Relaxed surfaces of SrPd3O4 (Pm-3n)

Miller indices refer to the conventional cell with roughly a = 5.8 Å. A slab's termination, or an adsorbate's site, needn't be the most stable one. Unless it was free, the lattice is the bulk crystal's, which may come from another functional.

A (211) slab (40 O, 30 Pd and 10 Sr atoms), relaxed in r2SCAN:
80
Lattice="8.2653 0 0 0 10.1229 0 0 0 27.3299" pbc="T T F"
O 1.966 4.221 7.89
O 6.299 9.283 7.89
Pd 7.275 0.735 8.483
Pd 0.99 5.796 8.483
O 8.226 2.497 8.84
Sr 4.115 5.05 8.757
O 0.039 7.558 8.84
Sr 4.151 10.112 8.757
O 4.052 2.532 8.945
O 4.214 7.594 8.945
Pd 1.994 2.547 8.954
Pd 6.272 7.609 8.954
Pd 7.243 4.118 9.492
Pd 1.022 9.18 9.492
O 2.068 0.762 10.037
O 6.198 5.823 10.037
O 6.109 0.826 10.151
O 2.156 5.888 10.151
Pd 5.121 2.548 10.669
Pd 3.144 7.609 10.669
O 4.144 4.236 11.229
O 4.122 9.297 11.229
Sr 0.007 1.667 11.28
Pd 2.094 4.211 11.328
Sr 8.259 6.728 11.28
Pd 6.171 9.273 11.328
O 0.056 4.197 11.367
O 8.209 9.258 11.367
Pd 3.088 0.824 11.847
Pd 5.177 5.885 11.847
O 2.078 2.506 12.469
O 6.202 2.538 12.468
O 2.063 7.6 12.468
O 6.187 7.567 12.469
Pd 7.249 4.216 13.088
Pd 1.016 9.277 13.088
O 4.117 0.844 13.665
Pd 6.186 0.844 13.665
O 8.249 0.844 13.665
Sr 4.133 3.374 13.665
O 0.016 5.905 13.665
Pd 2.079 5.905 13.665
O 4.148 5.905 13.665
Sr 4.133 8.436 13.665
Pd 1.016 2.533 14.241
Pd 7.249 7.594 14.241
O 2.063 4.21 14.862
O 6.187 4.243 14.861
O 2.078 9.304 14.861
O 6.202 9.272 14.862
Pd 3.088 0.863 15.483
Pd 5.177 5.925 15.483
Pd 6.171 2.537 16.002
O 8.209 2.552 15.963
O 0.056 7.613 15.963
Pd 2.094 7.599 16.002
Sr 0.007 0.02 16.05
O 4.122 2.513 16.1
Sr 8.259 5.082 16.05
O 4.144 7.574 16.1
Pd 3.144 4.201 16.661
Pd 5.121 9.262 16.661
O 6.109 0.861 17.179
O 2.156 5.923 17.179
O 2.068 0.925 17.292
O 6.198 5.987 17.292
Pd 1.022 2.63 17.838
Pd 7.243 7.692 17.838
O 4.214 4.216 18.385
Pd 6.272 4.201 18.376
Pd 1.994 9.263 18.376
O 4.052 9.278 18.385
O 0.039 4.252 18.49
O 8.226 9.313 18.49
Sr 4.151 1.698 18.573
Sr 4.115 6.76 18.573
Pd 7.275 0.953 18.847
Pd 0.99 6.014 18.847
O 6.299 2.527 19.44
O 1.966 7.589 19.44

A (211) slab (40 O, 30 Pd and 10 Sr atoms), relaxed in r2SCAN with the first 32 atoms held:
80
Lattice="8.2653 0 0 0 10.1229 0 0 0 26.7334" pbc="T T F"
O 2.066 4.218 11.279
O 6.199 4.218 11.279
O 2.066 9.279 11.279
O 6.199 9.279 11.279
Pd 7.232 0.844 11.875
Pd 1.033 5.905 11.875
Sr 4.133 0 12.472
O 0 2.531 12.472
Pd 2.066 2.531 12.472
O 4.133 2.531 12.472
Sr 4.133 5.061 12.472
O 0 7.592 12.472
O 4.133 7.592 12.472
Pd 6.199 7.592 12.472
Pd 7.232 4.218 13.068
Pd 1.033 9.279 13.068
O 2.066 0.844 13.665
O 6.199 0.844 13.665
O 2.066 5.905 13.665
O 6.199 5.905 13.665
Pd 5.166 2.531 14.261
Pd 3.099 7.592 14.261
Sr 0 1.687 14.858
O 0 4.218 14.858
Pd 2.066 4.218 14.858
O 4.133 4.218 14.858
Sr 0 6.749 14.858
O 0 9.279 14.858
O 4.133 9.279 14.858
Pd 6.199 9.279 14.858
Pd 3.099 0.844 15.454
Pd 5.166 5.905 15.454
Sr 4.101 1.783 7.714
O 8.133 4.388 7.702
Sr 4.165 6.845 7.714
O 0.132 9.45 7.702
O 4.187 4.293 7.759
O 4.078 9.355 7.759
Pd 6.213 4.331 7.891
Pd 2.053 9.392 7.891
Pd 7.381 0.825 8.338
Pd 0.884 5.886 8.338
O 6.18 2.421 8.868
O 2.173 2.509 8.942
O 2.085 7.483 8.868
O 6.093 7.57 8.942
Pd 3.129 4.214 9.497
Pd 5.137 9.275 9.497
Sr 0.055 3.36 9.994
Sr 8.21 8.421 9.994
Pd 2.128 0.878 10.127
O 4.166 0.877 10.061
O 4.1 5.938 10.061
Pd 6.137 5.939 10.127
O 0.075 0.861 10.168
O 8.191 5.923 10.168
Pd 5.188 2.529 10.685
Pd 3.078 7.59 10.685
O 2.11 2.534 16
O 6.155 7.595 16
O 6.201 2.54 16.073
O 2.065 7.602 16.073
Pd 7.264 4.238 16.664
Pd 1.001 9.299 16.664
O 0.002 0.881 17.227
O 8.263 5.943 17.227
Pd 6.252 0.79 17.264
O 4.144 0.884 17.25
Sr 4.151 3.402 17.29
Pd 2.013 5.851 17.264
O 4.121 5.945 17.25
Sr 4.114 8.463 17.29
Pd 0.985 2.623 17.75
Pd 7.28 7.684 17.75
O 1.993 4.189 18.326
O 6.273 9.25 18.326
O 6.311 4.153 18.354
O 1.954 9.215 18.354
Pd 2.759 0.78 18.775
Pd 5.506 5.841 18.775

A (111) slab (32 O, 24 Pd and 8 Sr atoms), relaxed in r2SCAN with the first 24 atoms held:
64
Lattice="8.2653 0 0 4.1327 7.158 0 0 0 28.0536" pbc="T T F"
Pd 5.166 0.596 11.918
Pd 2.066 2.386 11.918
O 4.133 2.386 11.918
O 8.265 2.386 11.918
Pd 5.166 4.175 11.918
O 6.199 5.965 11.918
O 10.332 5.965 11.918
Sr 0 0 12.761
O 2.066 1.193 13.605
O 6.199 1.193 13.605
Pd 7.232 2.982 13.605
O 4.133 4.772 13.605
O 8.265 4.772 13.605
Pd 10.332 4.772 13.605
Pd 7.232 6.561 13.605
Sr 4.133 2.386 14.449
O 0 0 15.292
O 4.133 0 15.292
Pd 6.199 0 15.292
Pd 1.033 1.789 15.292
O 2.066 3.579 15.292
O 6.199 3.579 15.292
Pd 5.166 5.368 15.292
Sr 8.265 4.772 16.136
Sr 0 0 7.801
O 8.265 4.772 8.509
O 6.22 1.051 8.56
O 1.933 1.246 8.56
Pd 9.201 3.016 8.644
Pd 6.277 4.84 8.644
O 4.245 4.861 8.56
Pd 9.318 6.46 8.644
Sr 4.133 2.386 9.212
O 0 0 10.221
Pd 2.045 0.049 10.236
Pd 7.201 1.747 10.236
Pd 3.152 5.363 10.236
O 4.083 0.067 10.275
O 6.166 3.503 10.275
O 2.149 3.588 10.275
Sr 8.265 4.772 11.096
Pd 3.104 0.614 16.972
O 4.133 2.386 17.026
Pd 6.182 2.381 16.972
O 8.251 2.385 16.977
Pd 3.112 4.163 16.972
O 6.205 5.977 16.977
O 10.339 5.953 16.977
Sr 0 0 17.795
O 6.124 1.163 18.614
O 2.078 1.273 18.614
O 4.196 4.722 18.614
O 8.265 4.772 18.605
Pd 9.323 3.071 18.673
Pd 6.264 4.706 18.673
Pd 9.209 6.538 18.673
Sr 4.133 2.386 19.728
Pd 7.314 1.813 20.148
Pd 11.303 5.428 20.148
Pd 6.179 7.075 20.148
O 6.308 3.481 20.22
O 10.362 3.722 20.22
O 8.126 7.112 20.22
O 0 0 20.325

A (221) slab (48 O, 36 Pd and 12 Sr atoms), relaxed in r2SCAN with the first 35 atoms held:
96
Lattice="8.2653 0 0 4.1327 12.398 0 0 0 28.063" pbc="T T F"
Sr 8.265 2.755 12.083
Pd 9.298 5.855 12.083
Pd 11.365 12.054 12.083
O 2.066 4.133 12.57
O 6.199 4.133 12.57
O 4.133 10.332 12.57
Pd 6.199 10.332 12.57
O 8.265 10.332 12.57
Pd 5.166 2.411 13.057
Sr 4.133 5.51 13.057
Pd 3.099 8.61 13.057
Pd 2.066 0.689 13.544
O 4.133 0.689 13.544
O 8.265 0.689 13.544
O 6.199 6.888 13.544
O 10.332 6.888 13.544
Pd 7.232 5.166 14.031
Sr 8.265 8.265 14.031
Pd 9.298 11.365 14.031
Pd 2.066 3.444 14.519
O 4.133 3.444 14.519
O 8.265 3.444 14.519
O 6.199 9.643 14.519
O 10.332 9.643 14.519
Pd 7.232 1.722 15.006
Pd 5.166 7.921 15.006
Sr 4.133 11.02 15.006
O 2.066 0 15.493
O 6.199 0 15.493
Pd 2.066 6.199 15.493
O 4.133 6.199 15.493
O 8.265 6.199 15.493
Sr 4.133 1.378 15.98
Pd 5.166 4.477 15.98
Pd 7.232 10.676 15.98
O 2.128 2.746 7.844
Sr 3.97 4.197 8.156
Pd 3.061 1.095 8.369
O 8.259 11.779 8.645
O 2.078 5.506 8.705
O 3.988 11.812 8.777
Pd 10.305 11.887 8.844
Sr 8.365 6.92 9.138
Pd 9.324 3.771 9.181
Pd 7.317 10.118 9.298
O 8.25 2.132 9.641
O 4.221 2.213 9.631
Pd 6.259 2.191 9.598
O 10.323 8.24 9.686
O 6.354 8.369 9.653
Sr 4.154 9.606 9.979
Pd 0.942 0.411 10.1
Pd 3.08 6.546 10.165
O 4.165 4.839 10.528
Pd 6.215 4.836 10.502
O 8.255 4.886 10.551
O 10.341 10.992 10.682
O 6.109 11.098 10.667
Sr 4.122 0.043 11.133
Pd 3.127 3.139 11.108
Pd 9.318 9.269 11.121
O 2.077 1.417 11.584
O 4.155 7.609 11.574
Pd 6.232 7.598 11.555
O 8.281 7.557 11.565
O 6.2 1.355 11.66
O 6.201 2.77 16.419
O 2.062 2.722 16.474
O 4.103 8.923 16.49
Pd 10.297 8.921 16.501
O 8.251 8.977 16.497
Sr 8.294 4.122 16.916
Pd 7.21 7.279 16.939
Pd 0.99 0.995 16.956
O 2.168 5.449 17.399
O 6.185 5.553 17.375
O 4.1 11.711 17.422
O 8.303 11.644 17.492
Pd 10.367 11.704 17.473
Pd 3.209 3.731 17.948
Pd 5.18 10.061 17.877
Sr 4.119 6.962 18.122
O 8.174 2.009 18.306
O 4.173 2.008 18.396
Pd 6.175 1.985 18.385
O 10.166 8.153 18.396
O 6.21 8.337 18.356
Pd 9.211 6.398 18.766
Pd 3.012 0.37 18.854
Sr 8.172 9.61 18.958
Pd 6.238 4.67 19.21
O 6.236 11.052 19.218
O 4.29 4.733 19.271
O 8.28 4.721 19.41
Pd 1.051 2.951 19.651
O 2.097 1.463 20.13

A (100) slab (32 O, 24 Pd and 8 Sr atoms), relaxed in r2SCAN:
64
Lattice="8.2653 0 0 0 8.2653 0 0 0 27.0889" pbc="T T F"
Sr 4.133 4.133 7.694
Pd 6.273 1.992 8.535
Pd 1.992 6.273 8.535
Pd 2.002 2.002 9.046
Pd 6.263 6.263 9.046
O 4.171 2.162 9.061
O 6.103 4.094 9.061
O 2.162 4.171 9.061
O 4.094 6.103 9.061
O 6.293 0.029 9.19
O 8.236 1.972 9.189
O 0.029 6.293 9.19
O 1.972 8.236 9.189
Sr 4.132 0 10.45
Sr 0 4.132 10.45
Pd 5.11 3.155 10.648
Pd 3.155 5.11 10.648
Pd 7.322 0.943 10.705
Pd 0.943 7.322 10.705
O 2.084 0.025 12.106
O 4.131 2.041 12.064
O 0.025 2.084 12.106
Pd 2.074 2.074 12.078
O 2.041 4.131 12.064
O 6.224 4.135 12.064
O 4.135 6.224 12.064
Pd 6.191 6.191 12.078
O 8.24 6.182 12.106
O 6.182 8.24 12.106
Pd 5.154 1.021 13.545
Pd 7.244 3.112 13.544
Sr 4.133 4.133 13.515
Pd 1.021 5.154 13.545
Pd 3.112 7.244 13.544
Sr 0 0 13.574
O 2.092 0.002 15.025
O 4.107 2.049 14.983
O 0.002 2.092 15.025
Pd 2.058 2.058 15.011
O 2.049 4.107 14.983
O 6.216 4.158 14.982
O 4.158 6.216 14.982
Pd 6.207 6.207 15.011
O 8.263 6.174 15.025
O 6.174 8.263 15.025
Pd 7.288 0.977 16.441
Pd 5.076 3.19 16.383
Pd 3.19 5.076 16.383
Pd 0.977 7.288 16.441
Sr 4.133 0 16.639
Sr 0 4.133 16.639
O 4.162 2.161 17.9
O 6.105 4.104 17.899
O 2.161 4.162 17.9
O 4.104 6.105 17.899
O 6.295 0.038 18.028
O 8.227 1.97 18.028
Pd 2.13 2.13 18.043
Pd 6.135 6.135 18.043
O 0.038 6.295 18.028
O 1.97 8.227 18.028
Pd 6.125 2.14 18.554
Pd 2.14 6.125 18.554
Sr 0 0 19.395
